Relaxed structures: Ga2AlTe3

In Ga2AlTe3, a fraction x of the Ga atoms was replaced by In. Every composition used one cell of 12 atoms with 4 of these sites, and the atoms and the lattice relaxed.

Ga2AlTe3 (C2/m), relaxed in HSE06+D3 (VASP):
{"group": "C2/m", "cell": {"a": 17.937, "b": 4.091, "c": 10.679, "beta": 106.87}, "sites": [["Al", "4i", 0.2427, 0.5, 0.2968], ["Ga", "4i", 0.0627, 0, 0.0857], ["Ga", "4i", 0.1429, 0.5, 0.4156], ["Te", "4i", 0.0448, 0, 0.3255], ["Te", "4i", 0.1526, 0.5, 0.0528], ["Te", "4i", 0.1596, 0.5, 0.6726]]}

Ga2AlTe3 (C2/m), relaxed in rev-vdW-DF2 (VASP):
{"group": "C2/m", "cell": {"a": 17.56, "b": 4.131, "c": 10.578, "beta": 105.1}, "sites": [["Al", "4i", 0.2447, 0.5, 0.2932], ["Ga", "4i", 0.0628, 0, 0.0851], ["Ga", "4i", 0.1422, 0.5, 0.4161], ["Te", "4i", 0.0416, 0, 0.3288], ["Te", "4i", 0.1552, 0.5, 0.6766], ["Te", "4i", 0.1556, 0.5, 0.0475]]}

InGa3Al2Te6 (Cm), relaxed in rev-vdW-DF2 (VASP):
{"group": "Cm", "cell": {"a": 17.636, "b": 4.162, "c": 10.625, "beta": 102.79}, "sites": [["Al", "2a", 0.2457, 0.5, 0.2935], ["Al", "2a", 0.2544, 0, 0.7058], ["Ga", "2a", 0.0683, 0, 0.0945], ["Ga", "2a", 0.1424, 0.5, 0.4187], ["Ga", "2a", 0.358, 0, 0.5804], ["In", "2a", 0.4382, 0.5, 0.9158], ["Te", "2a", 0.044, 0, 0.3363], ["Te", "2a", 0.1554, 0.5, 0.6769], ["Te", "2a", 0.1598, 0.5, 0.0533], ["Te", "2a", 0.3321, 0, 0.9504], ["Te", "2a", 0.3438, 0, 0.3205], ["Te", "2a", 0.4577, 0.5, 0.6539]]}

InGa3Al2Te6 (Cm), relaxed in r2SCAN+D3(BJ) (VASP):
{"group": "Cm", "cell": {"a": 17.833, "b": 4.126, "c": 10.668, "beta": 104.3}, "sites": [["Al", "2a", 0.2444, 0.5, 0.2956], ["Al", "2a", 0.2558, 0, 0.7036], ["Ga", "2a", 0.0682, 0, 0.0941], ["Ga", "2a", 0.1436, 0.5, 0.4171], ["Ga", "2a", 0.357, 0, 0.5821], ["In", "2a", 0.4383, 0.5, 0.9162], ["Te", "2a", 0.0467, 0, 0.3328], ["Te", "2a", 0.1574, 0.5, 0.0562], ["Te", "2a", 0.1584, 0.5, 0.6723], ["Te", "2a", 0.3344, 0, 0.9477], ["Te", "2a", 0.3409, 0, 0.3249], ["Te", "2a", 0.4551, 0.5, 0.6574]]}

InGaAlTe3 (Cm), relaxed in rev-vdW-DF2 (VASP):
{"group": "Cm", "cell": {"a": 17.739, "b": 4.197, "c": 10.755, "beta": 103.03}, "sites": [["Al", "2a", 0.2499, 0.5, 0.2905], ["Al", "2a", 0.2541, 0, 0.712], ["Ga", "2a", 0.07, 0, 0.0915], ["Ga", "2a", 0.3541, 0, 0.5795], ["In", "2a", 0.1413, 0.5, 0.4221], ["In", "2a", 0.4413, 0.5, 0.9112], ["Te", "2a", 0.0338, 0, 0.322], ["Te", "2a", 0.156, 0.5, 0.693], ["Te", "2a", 0.162, 0.5, 0.0551], ["Te", "2a", 0.3375, 0, 0.9509], ["Te", "2a", 0.3461, 0, 0.3229], ["Te", "2a", 0.4539, 0.5, 0.6493]]}

In3GaAl2Te6 (Cm), relaxed in rev-vdW-DF2 (VASP):
{"group": "Cm", "cell": {"a": 17.873, "b": 4.231, "c": 10.863, "beta": 103.43}, "sites": [["Al", "2a", 0.2494, 0, 0.7156], ["Al", "2a", 0.2508, 0.5, 0.2842], ["Ga", "2a", 0.4328, 0.5, 0.9048], ["In", "2a", 0.0604, 0, 0.0867], ["In", "2a", 0.1462, 0.5, 0.4236], ["In", "2a", 0.3539, 0, 0.5766], ["Te", "2a", 0.0366, 0, 0.3394], ["Te", "2a", 0.1542, 0.5, 0.6929], ["Te", "2a", 0.1639, 0.5, 0.0501], ["Te", "2a", 0.3431, 0, 0.9452], ["Te", "2a", 0.3468, 0, 0.3087], ["Te", "2a", 0.4619, 0.5, 0.6722]]}

In3GaAl2Te6 (Cm), relaxed in r2SCAN+D3(BJ) (VASP):
{"group": "Cm", "cell": {"a": 18.122, "b": 4.196, "c": 10.928, "beta": 105.15}, "sites": [["Al", "2a", 0.2489, 0.5, 0.287], ["Al", "2a", 0.2512, 0, 0.7133], ["Ga", "2a", 0.4333, 0.5, 0.9051], ["In", "2a", 0.0605, 0, 0.086], ["In", "2a", 0.1465, 0.5, 0.4213], ["In", "2a", 0.3532, 0, 0.579], ["Te", "2a", 0.0385, 0, 0.3345], ["Te", "2a", 0.1578, 0.5, 0.6883], ["Te", "2a", 0.1614, 0.5, 0.0531], ["Te", "2a", 0.343, 0, 0.3138], ["Te", "2a", 0.346, 0, 0.9423], ["Te", "2a", 0.4596, 0.5, 0.6765]]}

In2AlTe3 (C2/m), relaxed in rev-vdW-DF2 (VASP):
{"group": "C2/m", "cell": {"a": 17.916, "b": 4.269, "c": 10.923, "beta": 101.51}, "sites": [["Al", "4i", 0.248, 0, 0.7149], ["In", "4i", 0.0658, 0, 0.0949], ["In", "4i", 0.1462, 0.5, 0.4259], ["Te", "4i", 0.0386, 0, 0.3451], ["Te", "4i", 0.1536, 0.5, 0.693], ["Te", "4i", 0.1678, 0.5, 0.0553]]}

In2AlTe3 (C2/m), relaxed in r2SCAN+D3(BJ) (VASP):
{"group": "C2/m", "cell": {"a": 18.169, "b": 4.234, "c": 10.978, "beta": 103.14}, "sites": [["Al", "4i", 0.2499, 0, 0.7121], ["In", "4i", 0.0659, 0, 0.0942], ["In", "4i", 0.1468, 0.5, 0.4237], ["Te", "4i", 0.0411, 0, 0.3408], ["Te", "4i", 0.1575, 0.5, 0.6882], ["Te", "4i", 0.1653, 0.5, 0.0586]]}
